Relaxed surfaces of Sr2OCl2 (Ibam)

Miller indices refer to the conventional cell with roughly a = 6.6 Å, b = 11.5 Å, c = 6.3 Å. A slab's termination, or an adsorbate's site, needn't be the most stable one. Unless it was free, the lattice is the bulk crystal's, which may come from another functional.

A (110) slab (12 Cl, 6 O and 12 Sr atoms), relaxed in r2SCAN:
30
Lattice="6.24 0 0 3.12 6.7058 0 0 0 33.4865" pbc="T T F"
Cl 3.12 6.384 7.74
Sr 3.12 0.016 9.025
Cl 6.24 3.841 9.421
Sr 3.12 5.076 10.239
O 1.585 0.001 10.791
O 4.655 0.001 10.791
Sr 6.24 1.662 11.345
Cl 3.12 2.78 12.11
Sr 6.24 6.497 12.551
Cl 6.24 3.736 13.654
Cl 3.12 6.606 13.853
Sr 3.12 3.87 15.001
Cl 3.12 0.852 15.44
Sr 6.24 1.985 16.136
O 4.681 3.635 16.743
O 7.799 3.635 16.743
Sr 6.24 5.286 17.35
Cl 3.12 6.419 18.046
Sr 3.12 3.401 18.485
Cl 3.12 0.664 19.633
Cl 6.24 3.535 19.833
Sr 6.24 0.773 20.936
Cl 3.12 4.491 21.377
Sr 6.24 5.609 22.141
O 1.535 0.564 22.696
O 4.705 0.564 22.696
Sr 3.12 2.195 23.248
Cl 6.24 3.43 24.066
Sr 6.24 0.549 24.462
Cl 3.12 0.886 25.746

A (211) slab (16 Cl, 8 O and 16 Sr atoms), relaxed in r2SCAN:
40
Lattice="7.3961 0 0 1.1646 11.4552 0 0 0 25.9768" pbc="T T F"
Cl 3.55 1.702 7.839
O 7.969 9.931 7.957
Sr 2.61 10.905 7.956
Cl 6.185 5.06 8.286
Sr 1.14 3.363 8.664
Sr 7.379 7.87 8.682
Cl 2.385 6.248 8.81
Cl 4.75 9.193 8.917
Sr 5.716 0.121 9.2
O 0.473 1.165 9.209
Sr 4.165 4.577 10.563
O 2.056 3.478 10.787
Cl 1.26 9.825 11.152
Sr 1.401 1.313 11.442
Cl 6.499 6.947 11.411
Sr 3.709 8.243 11.597
Cl 5.149 11.313 11.747
Cl 6.211 2.808 11.808
O 3.312 6.009 12.211
Sr 1.176 5.024 12.379
Sr 6.721 9.469 13.598
O 4.585 8.484 13.766
Cl 0.521 0.23 14.169
Cl 2.748 3.18 14.23
Sr 4.188 6.25 14.38
Sr 5.331 1.725 14.535
Cl 1.398 7.546 14.566
Cl 6.637 4.668 14.825
O 5.841 11.015 15.19
Sr 3.732 9.917 15.414
O 6.259 1.873 16.768
Sr 1.017 2.917 16.777
Cl 3.147 5.3 17.06
Cl 5.512 8.246 17.167
Sr 7.914 6.623 17.295
Sr 6.757 11.131 17.313
Cl 1.711 9.433 17.691
Sr 5.287 3.588 18.021
O 7.324 4.563 18.02
Cl 3.183 1.336 18.138
